Relaxed point defects in Hf2CoSi2 (C2/m)

Each is one defect in a periodic cell, named by the atoms that it adds and removes. Nearby atoms may have rearranged, and its site needn't be the most stable one. Unless it was free, the lattice is the bulk crystal's, which may come from another functional.

Zr in place of one Co atom (Co11Hf24Si24Zr, net moment 1.7 μB), relaxed in r2SCAN:
60
Lattice="4.4366 0 -8.1907 14.1447 0 -8.2001 0 -11.6458 0" pbc="T T T"
Hf 17.775 -7.712 -14.957
Hf 17.775 -3.934 -14.957
Hf 17.767 0 -14.99
Hf 14.988 -7.747 -13.103
Hf 14.988 -3.899 -13.103
Hf 15.051 0 -13.08
Hf 12.886 -5.823 -11.47
Hf 12.923 -9.643 -11.449
Hf 12.923 -2.003 -11.449
Si 15.719 -9.692 -11.265
Si 10.828 -7.745 -11.288
Si 15.697 -5.823 -11.287
Si 10.828 -3.9 -11.288
Si 15.719 -1.954 -11.265
Si 10.856 0 -11.276
Hf 14.881 -7.732 -9.665
Hf 14.881 -3.914 -9.665
Hf 14.813 0 -9.702
Hf 10.065 -9.685 -9.647
Hf 10.024 -5.823 -9.644
Hf 10.065 -1.961 -9.647
Co 12.003 -7.727 -9.251
Co 12.003 -3.919 -9.251
Co 12.048 0 -9.262
Co 7.164 -9.727 -9.206
Co 7.185 -5.823 -9.233
Co 7.164 -1.918 -9.206
Si 8.343 0 -8.881
Si 12.985 -9.666 -8.801
Si 8.191 -7.783 -8.768
Si 13.054 -5.823 -8.783
Si 8.191 -3.863 -8.768
Si 12.985 -1.98 -8.801
Si 5.379 -9.556 -7.695
Si 5.379 -2.089 -7.695
Si 10.37 -7.748 -7.629
Si 5.527 -5.823 -7.622
Si 10.37 -3.898 -7.629
Si 10.423 0 -7.635
Co 11.387 -5.823 -7.151
Co 11.395 -9.691 -7.139
Co 6.564 -7.753 -7.136
Co 6.564 -3.893 -7.136
Co 11.395 -1.955 -7.139
Zr 6.537 0 -7.091
Hf 8.524 -5.823 -6.769
Hf 8.642 -9.663 -6.705
Hf 8.642 -1.983 -6.705
Si 2.9 -9.676 -5.105
Si 7.75 -7.745 -5.1
Si 2.897 -5.823 -5.082
Si 7.75 -3.901 -5.1
Si 2.9 -1.969 -5.105
Hf 5.698 -9.665 -4.911
Hf 5.685 -5.823 -4.931
Hf 5.698 -1.981 -4.911
Si 7.914 0 -4.944
Hf 3.604 -7.761 -3.277
Hf 3.604 -3.885 -3.277
Hf 3.609 0 -3.295

Zr in place of one Si atom (Co12Hf24Si23Zr, net moment 1.8 μB), relaxed in r2SCAN:
60
Lattice="4.4366 0 -8.1907 14.1447 0 -8.2001 0 -11.6458 0" pbc="T T T"
Hf 17.762 0 -14.98
Hf 14.988 -7.732 -13.134
Hf 14.988 -3.914 -13.134
Hf 15.001 0 -13.13
Hf 12.889 -9.687 -11.482
Hf 12.896 -5.823 -11.469
Hf 12.889 -1.959 -11.482
Si 15.66 -9.684 -11.343
Si 10.841 -7.754 -11.269
Si 15.708 -5.823 -11.295
Si 10.841 -3.892 -11.269
Si 15.66 -1.962 -11.343
Si 10.853 0 -11.287
Hf 14.895 -7.757 -9.66
Hf 14.895 -3.889 -9.66
Hf 14.788 0 -9.722
Hf 10.047 -9.697 -9.646
Hf 10.058 -5.823 -9.647
Hf 10.047 -1.949 -9.646
Co 7.211 -9.568 -9.429
Co 7.211 -2.078 -9.429
Co 12.048 0 -9.265
Co 12.061 -7.759 -9.245
Co 7.188 -5.823 -9.244
Co 12.061 -3.887 -9.245
Si 13.075 -9.696 -8.779
Si 8.23 -7.734 -8.758
Si 13.071 -5.823 -8.777
Si 8.23 -3.912 -8.758
Si 13.075 -1.95 -8.779
Zr 7.752 0 -8.414
Si 5.652 -9.749 -7.697
Si 5.652 -1.897 -7.697
Si 10.358 0 -7.651
Si 10.415 -7.75 -7.641
Si 5.537 -5.823 -7.631
Si 10.415 -3.896 -7.641
Co 11.425 -9.695 -7.162
Co 11.42 -5.823 -7.17
Co 11.425 -1.95 -7.162
Co 6.549 -7.754 -7.145
Co 6.549 -3.892 -7.145
Hf 3.71 -7.758 -6.769
Hf 8.552 -5.823 -6.756
Hf 3.71 -3.888 -6.769
Hf 8.608 -9.567 -6.678
Hf 8.608 -2.079 -6.678
Co 6.14 0 -6.581
Si 2.904 -9.681 -5.117
Si 7.749 -7.717 -5.084
Si 2.905 -5.823 -5.128
Si 7.749 -3.929 -5.084
Si 2.904 -1.965 -5.117
Si 7.82 0 -5.095
Hf 5.711 -9.643 -4.928
Hf 5.695 -5.823 -4.922
Hf 5.711 -2.002 -4.928
Hf 3.608 -7.745 -3.284
Hf 3.608 -3.9 -3.284
Hf 3.573 0 -3.26

Fe in place of one Hf atom (Co12FeHf23Si24, net moment 3.3 μB), relaxed in r2SCAN:
60
Lattice="4.4366 0 -8.1907 14.1447 0 -8.2001 0 -11.6458 0" pbc="T T T"
Hf 15.008 -11.644 -13.14
Hf 14.999 -7.773 -13.105
Hf 14.999 -3.868 -13.105
Hf 12.893 -9.713 -11.465
Hf 12.882 -5.821 -11.474
Hf 12.892 -1.927 -11.464
Si 10.844 -11.643 -11.277
Si 15.697 -9.728 -11.298
Si 10.835 -7.774 -11.281
Si 15.686 -5.82 -11.267
Si 10.835 -3.868 -11.28
Si 15.697 -1.914 -11.297
Hf 14.881 -11.644 -9.607
Hf 10.044 -9.707 -9.633
Hf 14.9 -7.79 -9.629
Hf 10.044 -5.821 -9.638
Hf 14.899 -3.851 -9.628
Hf 10.044 -1.934 -9.633
Co 12.046 -11.643 -9.232
Co 7.178 -9.705 -9.234
Co 12.048 -7.774 -9.239
Co 7.185 -5.821 -9.236
Co 12.048 -3.867 -9.239
Co 7.178 -1.936 -9.234
Si 8.199 -11.643 -8.763
Si 8.198 -7.766 -8.771
Si 13.051 -5.821 -8.774
Si 8.198 -3.875 -8.772
Si 13.057 -9.724 -8.747
Si 13.056 -1.917 -8.745
Si 10.374 -11.644 -7.644
Si 5.506 -9.729 -7.605
Si 10.39 -7.772 -7.621
Si 5.535 -5.821 -7.62
Si 10.389 -3.869 -7.622
Si 5.506 -1.912 -7.604
Co 11.417 -9.723 -7.154
Co 11.415 -1.92 -7.154
Co 6.554 -11.644 -7.14
Co 6.539 -7.774 -7.144
Co 11.392 -5.821 -7.142
Co 6.539 -3.868 -7.144
Hf 8.546 -9.706 -6.757
Hf 8.536 -5.82 -6.757
Hf 8.545 -1.935 -6.757
Fe 3.695 -11.641 -6.717
Hf 3.68 -7.737 -6.743
Hf 3.68 -3.904 -6.743
Si 2.927 -9.762 -5.17
Si 2.927 -1.878 -5.171
Si 7.769 -11.644 -5.102
Si 7.755 -7.771 -5.108
Si 2.897 -5.821 -5.083
Si 7.756 -3.87 -5.107
Hf 5.698 -9.731 -4.925
Hf 5.704 -5.821 -4.909
Hf 5.698 -1.91 -4.925
Hf 3.603 -11.644 -3.272
Hf 3.597 -7.796 -3.293
Hf 3.598 -3.845 -3.294

Fe in place of one Co atom (Co11FeHf24Si24, net moment 0.3 μB), relaxed in r2SCAN:
60
Lattice="4.4366 0 -8.1907 14.1447 0 -8.2001 0 -11.6458 0" pbc="T T T"
Hf 14.99 -7.761 -13.111
Hf 14.99 -3.884 -13.111
Hf 14.992 0 -13.107
Hf 12.885 -9.7 -11.472
Hf 12.88 -5.823 -11.477
Hf 12.885 -1.946 -11.472
Si 15.685 -9.703 -11.287
Si 10.83 -7.765 -11.279
Si 15.686 -5.823 -11.285
Si 10.83 -3.88 -11.279
Si 15.685 -1.943 -11.287
Si 10.832 0 -11.271
Hf 10.041 -9.705 -9.631
Hf 14.899 -7.764 -9.64
Hf 10.045 -5.823 -9.636
Hf 14.899 -3.882 -9.64
Hf 10.041 -1.941 -9.631
Hf 14.908 0 -9.638
Co 7.19 -9.697 -9.254
Co 7.19 -1.949 -9.254
Co 12.039 -7.762 -9.244
Co 7.182 -5.823 -9.239
Co 12.039 -3.884 -9.244
Co 12.048 0 -9.24
Si 13.052 -9.702 -8.772
Si 8.198 -7.762 -8.767
Si 13.051 -5.823 -8.774
Si 8.198 -3.884 -8.767
Si 13.052 -1.944 -8.772
Si 8.194 0 -8.77
Si 5.533 -9.696 -7.621
Si 10.379 -7.765 -7.624
Si 5.523 -5.823 -7.621
Si 10.379 -3.881 -7.624
Si 5.533 -1.95 -7.621
Si 10.387 0 -7.625
Co 11.394 -9.703 -7.152
Co 11.393 -5.823 -7.153
Co 11.394 -1.943 -7.152
Co 6.544 -7.752 -7.147
Co 6.544 -3.893 -7.147
Fe 6.543 0 -7.131
Hf 8.524 -9.716 -6.756
Hf 3.681 -7.764 -6.752
Hf 8.534 -5.823 -6.757
Hf 3.681 -3.882 -6.752
Hf 8.524 -1.93 -6.756
Hf 3.697 0 -6.753
Si 2.895 -9.706 -5.109
Si 7.749 -7.764 -5.112
Si 2.896 -5.823 -5.108
Si 7.749 -3.881 -5.112
Si 2.895 -1.94 -5.109
Si 7.758 0 -5.094
Hf 5.698 -9.709 -4.913
Hf 5.698 -5.823 -4.916
Hf 5.698 -1.937 -4.913
Hf 3.592 -7.766 -3.28
Hf 3.592 -3.88 -3.28
Hf 3.594 0 -3.28

Fe in place of one Si atom (Co12FeHf24Si23, net moment 3.4 μB), relaxed in r2SCAN:
60
Lattice="4.4366 0 -8.1907 14.1447 0 -8.2001 0 -11.6458 0" pbc="T T T"
Hf 14.985 -7.758 -13.117
Hf 14.985 -3.888 -13.117
Hf 14.996 0 -13.109
Hf 12.881 -9.7 -11.48
Hf 12.883 -5.823 -11.478
Hf 12.881 -1.946 -11.48
Si 15.666 -9.697 -11.298
Si 10.833 -7.759 -11.28
Si 15.687 -5.823 -11.288
Si 10.833 -3.887 -11.28
Si 15.666 -1.949 -11.298
Si 10.844 0 -11.282
Hf 10.049 -9.699 -9.628
Hf 14.891 -7.756 -9.642
Hf 10.047 -5.823 -9.634
Hf 14.891 -3.89 -9.642
Hf 10.049 -1.947 -9.628
Hf 14.913 0 -9.638
Co 7.182 -9.704 -9.265
Co 7.182 -1.942 -9.265
Co 12.042 -7.763 -9.247
Co 7.183 -5.823 -9.237
Co 12.042 -3.883 -9.247
Co 12.041 0 -9.242
Si 13.056 -9.706 -8.771
Si 8.198 -7.761 -8.772
Si 13.053 -5.823 -8.774
Si 8.198 -3.885 -8.772
Si 13.056 -1.939 -8.771
Fe 8.229 0 -8.722
Si 5.539 -9.703 -7.619
Si 10.389 -7.769 -7.622
Si 5.522 -5.823 -7.617
Si 10.389 -3.877 -7.622
Si 5.539 -1.943 -7.619
Si 10.342 0 -7.634
Co 11.396 -5.823 -7.157
Co 11.408 -9.712 -7.149
Co 6.541 -7.755 -7.149
Co 6.541 -3.891 -7.149
Co 11.408 -1.933 -7.149
Co 6.533 0 -7.122
Hf 8.535 -9.685 -6.759
Hf 3.682 -7.764 -6.75
Hf 8.534 -5.823 -6.758
Hf 3.682 -3.882 -6.75
Hf 8.535 -1.96 -6.759
Hf 3.668 0 -6.749
Si 2.901 -9.704 -5.098
Si 7.746 -7.758 -5.112
Si 2.894 -5.823 -5.111
Si 7.746 -3.887 -5.112
Si 2.901 -1.942 -5.098
Si 7.755 0 -5.114
Hf 5.699 -9.7 -4.909
Hf 5.695 -5.823 -4.915
Hf 5.699 -1.945 -4.909
Hf 3.593 -7.753 -3.282
Hf 3.593 -3.893 -3.282
Hf 3.594 0 -3.245

La in place of one Hf atom (Co12Hf23LaSi24, net moment 0.1 μB), relaxed in r2SCAN:
60
Lattice="4.4366 0 -8.1907 14.1447 0 -8.2001 0 -11.6458 0" pbc="T T T"
Hf 17.808 0 -14.966
Hf 14.971 -7.714 -13.124
Hf 14.971 -3.932 -13.124
Hf 14.991 0 -13.111
Hf 12.895 -9.659 -11.485
Hf 12.877 -5.823 -11.478
Hf 12.895 -1.987 -11.485
Si 15.632 -9.649 -11.292
Si 10.819 -7.752 -11.287
Si 15.682 -5.823 -11.287
Si 10.819 -3.894 -11.287
Si 15.632 -1.997 -11.292
Si 10.985 0 -11.265
Hf 10.074 -9.696 -9.619
Hf 14.903 -7.747 -9.633
Hf 10.034 -5.823 -9.641
Hf 14.903 -3.899 -9.633
Hf 10.074 -1.95 -9.619
Hf 14.892 0 -9.636
Co 12.03 -7.762 -9.252
Co 12.03 -3.884 -9.252
Co 7.178 -9.694 -9.196
Co 7.179 -5.823 -9.247
Co 7.178 -1.951 -9.196
Co 12.074 0 -9.215
Si 13.062 -9.687 -8.778
Si 8.199 -7.76 -8.771
Si 13.051 -5.823 -8.787
Si 8.199 -3.886 -8.771
Si 13.062 -1.959 -8.778
Si 8.187 0 -8.627
Si 5.515 -9.699 -7.612
Si 10.371 -7.745 -7.633
Si 5.535 -5.823 -7.621
Si 10.371 -3.901 -7.633
Si 5.515 -1.947 -7.612
Si 10.396 0 -7.602
Co 11.382 -9.684 -7.184
Co 11.403 -5.823 -7.159
Co 11.382 -1.962 -7.184
Co 6.54 -7.763 -7.144
Co 6.54 -3.883 -7.144
Co 6.515 0 -7.098
Hf 3.682 -7.728 -6.777
Hf 8.529 -5.823 -6.769
Hf 3.682 -3.917 -6.777
Hf 8.551 -9.687 -6.73
Hf 8.551 -1.959 -6.73
Si 2.852 -9.637 -5.164
Si 2.852 -2.009 -5.164
Si 7.744 -7.744 -5.113
Si 2.893 -5.823 -5.109
Si 7.744 -3.901 -5.113
Si 7.794 0 -5.105
Hf 5.734 -9.679 -4.931
Hf 5.689 -5.823 -4.92
Hf 5.734 -1.967 -4.931
Hf 3.587 -7.735 -3.287
Hf 3.587 -3.911 -3.287
La 3.627 0 -3.256

La in place of one Co atom (Co11Hf24LaSi24, net moment 0.7 μB), relaxed in r2SCAN:
60
Lattice="4.4366 0 -8.1907 14.1447 0 -8.2001 0 -11.6458 0" pbc="T T T"
Hf 17.675 -11.643 -15.055
Hf 17.781 -7.705 -14.992
Hf 17.781 -3.936 -14.992
Hf 15.232 -11.643 -13.118
Hf 14.997 -7.733 -13.116
Hf 14.997 -3.908 -13.116
Hf 12.901 -9.613 -11.48
Hf 12.913 -5.821 -11.479
Hf 12.901 -2.028 -11.48
Si 10.861 -11.643 -11.394
Si 15.724 -9.674 -11.287
Si 15.699 -5.821 -11.305
Si 15.724 -1.967 -11.287
Si 10.87 -7.691 -11.237
Si 10.87 -3.95 -11.237
Hf 10.046 -9.712 -9.681
Hf 14.879 -7.716 -9.685
Hf 14.879 -3.925 -9.685
Hf 10.046 -1.929 -9.681
Hf 14.918 -11.643 -9.636
Hf 10.016 -5.821 -9.607
Co 12.04 -11.643 -9.312
Co 7.184 -9.697 -9.247
Co 12 -7.731 -9.229
Co 7.179 -5.821 -9.241
Co 12 -3.91 -9.229
Co 7.184 -1.944 -9.247
Si 8.16 -11.643 -8.753
Si 13.009 -9.667 -8.835
Si 8.198 -7.769 -8.772
Si 13.052 -5.821 -8.797
Si 8.198 -3.872 -8.772
Si 13.009 -1.974 -8.835
Si 5.448 -9.538 -7.776
Si 5.448 -2.103 -7.775
Si 10.38 -11.643 -7.654
Si 10.36 -7.762 -7.625
Si 5.523 -5.821 -7.634
Si 10.36 -3.879 -7.625
Co 11.405 -9.69 -7.178
Co 11.388 -5.821 -7.167
Co 11.405 -1.951 -7.178
Co 6.573 -7.727 -7.144
Co 6.573 -3.915 -7.144
Hf 8.535 -5.821 -6.779
Hf 8.603 -9.708 -6.721
Hf 8.603 -1.933 -6.721
La 6.086 -11.643 -6.236
Si 2.921 -9.639 -5.12
Si 7.798 -7.716 -5.115
Si 2.888 -5.821 -5.107
Si 7.798 -3.925 -5.115
Si 2.921 -2.002 -5.12
Si 8.339 -11.644 -4.886
Hf 5.641 -9.331 -4.901
Hf 5.697 -5.821 -4.933
Hf 5.641 -2.31 -4.901
Hf 3.648 -11.643 -3.306
Hf 3.605 -7.719 -3.277
Hf 3.605 -3.922 -3.277

La in place of one Si atom (Co12Hf24LaSi23, net moment 2.1 μB), relaxed in r2SCAN:
60
Lattice="4.4366 0 -8.1907 14.1447 0 -8.2001 0 -11.6458 0" pbc="T T T"
Hf 17.804 -11.643 -14.967
Hf 14.992 -11.643 -13.124
Hf 14.996 -7.729 -13.114
Hf 14.996 -3.912 -13.114
Hf 12.885 -9.688 -11.467
Hf 12.908 -5.821 -11.468
Hf 12.885 -1.953 -11.467
Si 10.818 -11.643 -11.258
Si 15.66 -9.696 -11.337
Si 10.85 -7.734 -11.29
Si 15.718 -5.821 -11.281
Si 10.85 -3.907 -11.29
Si 15.66 -1.945 -11.337
Hf 14.732 -11.643 -9.712
Hf 14.893 -7.758 -9.654
Hf 14.893 -3.883 -9.654
Hf 10.121 -9.621 -9.628
Hf 10.083 -5.821 -9.633
Hf 10.121 -2.02 -9.629
Co 7.189 -9.5 -9.393
Co 7.189 -2.141 -9.393
Co 12.008 -11.643 -9.239
Co 12.059 -7.754 -9.241
Co 7.195 -5.821 -9.237
Co 12.059 -3.887 -9.241
La 7.708 -11.644 -8.793
Si 13.058 -9.691 -8.765
Si 13.082 -5.821 -8.773
Si 13.058 -1.95 -8.765
Si 8.273 -7.71 -8.739
Si 8.273 -3.932 -8.739
Si 10.377 -11.644 -7.609
Si 5.59 -9.71 -7.643
Si 10.42 -7.742 -7.604
Si 5.547 -5.821 -7.629
Si 10.42 -3.899 -7.604
Si 5.59 -1.931 -7.643
Co 6.577 -7.748 -7.155
Co 11.439 -5.821 -7.155
Co 6.577 -3.893 -7.155
Co 11.423 -9.695 -7.146
Co 11.423 -1.946 -7.146
Hf 3.718 -7.744 -6.76
Hf 3.718 -3.897 -6.76
Co 6.242 -11.644 -6.684
Hf 8.588 -9.615 -6.675
Hf 8.565 -5.821 -6.735
Hf 8.588 -2.026 -6.674
Si 7.798 -11.643 -5.064
Si 2.902 -9.666 -5.128
Si 7.76 -7.731 -5.091
Si 2.917 -5.821 -5.106
Si 7.76 -3.911 -5.091
Si 2.902 -1.975 -5.128
Hf 5.709 -9.666 -4.917
Hf 5.71 -5.821 -4.93
Hf 5.709 -1.975 -4.917
Hf 3.601 -11.644 -3.402
Hf 3.622 -7.751 -3.27
Hf 3.622 -3.89 -3.27

Ni in place of one Hf atom (Co12Hf23NiSi24, net moment 0.1 μB), relaxed in r2SCAN:
60
Lattice="4.4366 0 -8.1907 14.1447 0 -8.2001 0 -11.6458 0" pbc="T T T"
Hf 14.991 -7.775 -13.096
Hf 14.998 -3.875 -13.105
Hf 15.004 -0.005 -13.147
Hf 12.891 -9.724 -11.461
Hf 12.883 -5.828 -11.471
Hf 12.89 -1.935 -11.464
Si 15.692 -9.739 -11.293
Si 10.837 -7.782 -11.274
Si 15.685 -5.827 -11.262
Si 10.833 -3.876 -11.28
Si 15.698 -1.922 -11.305
Si 10.832 -0.002 -11.281
Hf 10.043 -9.719 -9.631
Hf 14.894 -7.799 -9.624
Hf 10.036 -5.829 -9.638
Hf 14.893 -3.856 -9.626
Hf 10.041 -1.94 -9.636
Hf 14.874 -0.014 -9.61
Co 12.042 0.001 -9.259
Co 7.184 -9.715 -9.247
Co 12.042 -7.785 -9.23
Co 7.181 -5.831 -9.232
Co 12.041 -3.874 -9.235
Co 7.172 -1.945 -9.237
Si 8.19 -7.776 -8.768
Si 13.047 -5.83 -8.773
Si 8.188 -3.883 -8.775
Si 8.197 -0.007 -8.76
Si 13.054 -9.74 -8.732
Si 13.035 -1.916 -8.731
Si 10.387 -0.013 -7.653
Si 5.536 -9.726 -7.618
Si 10.385 -7.779 -7.618
Si 5.53 -5.826 -7.615
Si 10.379 -3.886 -7.623
Si 5.493 -1.919 -7.6
Co 11.404 -9.715 -7.148
Co 6.533 -7.778 -7.134
Co 11.389 -5.833 -7.141
Co 6.536 -3.877 -7.145
Co 11.389 -1.96 -7.142
Co 6.55 -0.015 -7.136
Hf 8.547 -9.716 -6.754
Hf 8.533 -5.831 -6.754
Hf 8.544 -1.943 -6.756
Ni 3.893 -11.205 -6.747
Hf 3.671 -7.749 -6.741
Hf 3.67 -3.911 -6.741
Si 2.91 -9.767 -5.155
Si 2.945 -1.836 -5.216
Si 7.755 -7.777 -5.102
Si 2.893 -5.828 -5.08
Si 7.752 -3.878 -5.107
Si 7.77 -0.002 -5.1
Hf 5.699 -9.731 -4.928
Hf 5.7 -5.829 -4.905
Hf 5.707 -1.913 -4.926
Hf 3.598 -7.81 -3.295
Hf 3.597 -3.844 -3.299
Hf 3.607 -0.006 -3.274

Ni in place of one Co atom (Co11Hf24NiSi24, net moment 0.9 μB), relaxed in r2SCAN:
60
Lattice="4.4366 0 -8.1907 14.1447 0 -8.2001 0 -11.6458 0" pbc="T T T"
Hf 14.99 -7.763 -13.112
Hf 14.99 -3.883 -13.112
Hf 14.993 0 -13.114
Hf 12.883 -9.707 -11.47
Hf 12.883 -5.823 -11.475
Hf 12.883 -1.939 -11.47
Si 15.682 -9.704 -11.288
Si 10.833 -7.765 -11.278
Si 15.686 -5.823 -11.283
Si 10.833 -3.881 -11.278
Si 15.682 -1.942 -11.288
Si 10.833 0 -11.285
Hf 10.041 -9.709 -9.641
Hf 14.9 -7.765 -9.641
Hf 10.047 -5.823 -9.637
Hf 14.9 -3.88 -9.641
Hf 10.041 -1.936 -9.641
Hf 14.904 0 -9.642
Co 7.188 -9.693 -9.251
Co 7.188 -1.952 -9.251
Co 12.043 -7.765 -9.243
Co 7.184 -5.823 -9.237
Co 12.043 -3.881 -9.243
Co 12.03 0 -9.244
Si 13.055 -9.71 -8.772
Si 8.205 -7.76 -8.771
Si 13.056 -5.823 -8.77
Si 8.205 -3.886 -8.771
Si 13.055 -1.936 -8.772
Si 8.184 0 -8.763
Si 5.523 -9.709 -7.627
Si 10.383 -7.763 -7.626
Si 5.529 -5.823 -7.618
Si 10.383 -3.883 -7.626
Si 5.523 -1.937 -7.627
Si 10.368 0 -7.626
Co 11.391 -9.708 -7.157
Co 6.544 -7.772 -7.152
Co 11.397 -5.823 -7.153
Co 6.544 -3.874 -7.152
Co 11.391 -1.937 -7.157
Ni 6.538 0 -7.076
Hf 8.543 -9.692 -6.758
Hf 3.68 -7.767 -6.751
Hf 8.536 -5.823 -6.757
Hf 3.68 -3.879 -6.751
Hf 8.543 -1.953 -6.758
Hf 3.671 0 -6.753
Si 2.891 -9.706 -5.108
Si 7.752 -7.763 -5.11
Si 2.897 -5.823 -5.107
Si 7.752 -3.883 -5.11
Si 2.891 -1.94 -5.108
Si 7.778 0 -5.094
Hf 5.695 -9.698 -4.913
Hf 5.699 -5.823 -4.913
Hf 5.695 -1.948 -4.913
Hf 3.594 -7.767 -3.281
Hf 3.594 -3.879 -3.281
Hf 3.591 0 -3.277

Ni in place of one Si atom (Co12Hf24NiSi23, net moment 0.1 μB), relaxed in r2SCAN:
60
Lattice="4.4366 0 -8.1907 14.1447 0 -8.2001 0 -11.6458 0" pbc="T T T"
Hf 14.985 -7.763 -13.11
Hf 14.985 -3.883 -13.11
Hf 14.988 0 -13.113
Hf 12.878 -9.722 -11.469
Hf 12.887 -5.823 -11.482
Hf 12.878 -1.924 -11.469
Ni 10.811 0 -11.355
Si 15.677 -9.706 -11.285
Si 10.83 -7.764 -11.279
Si 15.685 -5.823 -11.282
Si 10.83 -3.882 -11.279
Si 15.677 -1.94 -11.285
Hf 10.079 -9.772 -9.68
Hf 10.079 -1.874 -9.68
Hf 14.903 -7.767 -9.638
Hf 10.047 -5.823 -9.634
Hf 14.903 -3.878 -9.638
Hf 14.879 0 -9.642
Co 12.04 -7.763 -9.254
Co 12.04 -3.883 -9.254
Co 7.188 -9.71 -9.248
Co 7.195 -5.823 -9.242
Co 7.188 -1.936 -9.248
Co 12.063 0 -9.187
Si 13.055 -9.696 -8.764
Si 8.209 -7.777 -8.769
Si 13.053 -5.823 -8.775
Si 8.209 -3.868 -8.769
Si 13.055 -1.949 -8.764
Si 8.2 0 -8.758
Si 5.539 -9.706 -7.615
Si 10.385 -7.775 -7.632
Si 5.535 -5.823 -7.621
Si 10.385 -3.871 -7.632
Si 5.539 -1.94 -7.615
Si 10.38 0 -7.617
Co 11.395 -5.823 -7.156
Co 6.544 0 -7.16
Co 11.397 -9.706 -7.144
Co 6.549 -7.762 -7.146
Co 6.549 -3.884 -7.146
Co 11.397 -1.94 -7.144
Hf 8.537 -5.823 -6.761
Hf 8.532 -9.732 -6.745
Hf 3.688 -7.764 -6.749
Hf 3.688 -3.881 -6.749
Hf 8.532 -1.914 -6.745
Hf 3.681 0 -6.746
Si 2.891 -9.703 -5.104
Si 7.749 -7.775 -5.112
Si 2.892 -5.823 -5.109
Si 7.749 -3.871 -5.112
Si 2.891 -1.942 -5.104
Si 7.692 0 -5.062
Hf 5.681 -9.73 -4.891
Hf 5.695 -5.823 -4.914
Hf 5.681 -1.915 -4.891
Hf 3.591 -7.763 -3.282
Hf 3.591 -3.883 -3.282
Hf 3.585 0 -3.278
